Relaxed crystal structures

Li2MnPt9 (P4/mmm), relaxed in r2SCAN:
{"group": "P4/mmm", "cell": {"a": 3.874, "c": 11.601}, "sites": [["Li", "2g", 0, 0, 0.3362], ["Mn", "1a", 0, 0, 0], ["Pt", "1c", 0.5, 0.5, 0], ["Pt", "2e", 0, 0.5, 0.5], ["Pt", "2h", 0.5, 0.5, 0.3352], ["Pt", "4i", 0, 0.5, 0.1697]]}

MnPt12In3 (P4/mmm), relaxed in r2SCAN:
{"group": "P4/mmm", "cell": {"a": 3.991, "c": 15.943}, "sites": [["Mn", "1a", 0, 0, 0], ["Pt", "1c", 0.5, 0.5, 0], ["Pt", "1d", 0.5, 0.5, 0.5], ["Pt", "2h", 0.5, 0.5, 0.2463], ["Pt", "4i", 0, 0.5, 0.1192], ["Pt", "4i", 0, 0.5, 0.3731], ["In", "1b", 0, 0, 0.5], ["In", "2g", 0, 0, 0.2468]]}

Mn2Pt9Sb (P4/mmm), relaxed in r2SCAN:
{"group": "P4/mmm", "cell": {"a": 3.946, "c": 11.966}, "sites": [["Sb", "1a", 0, 0, 0], ["Mn", "2g", 0, 0, 0.3399], ["Pt", "1c", 0.5, 0.5, 0], ["Pt", "2e", 0, 0.5, 0.5], ["Pt", "2h", 0.5, 0.5, 0.3375], ["Pt", "4i", 0, 0.5, 0.176]]}

MnPt2Au (P4/mmm), relaxed in r2SCAN:
{"group": "P4/mmm", "cell": {"a": 3.978, "c": 3.934}, "sites": [["Mn", "1a", 0, 0, 0], ["Au", "1c", 0.5, 0.5, 0], ["Pt", "2e", 0, 0.5, 0.5]]}

MnPt12In3 (Im-3m), relaxed in r2SCAN:
{"group": "Im-3m", "cell": {"a": 7.982}, "sites": [["Mn", "2a", 0, 0, 0], ["In", "6b", 0, 0.5, 0.5], ["Pt", "24h", 0, 0.2476, 0.2476]]}
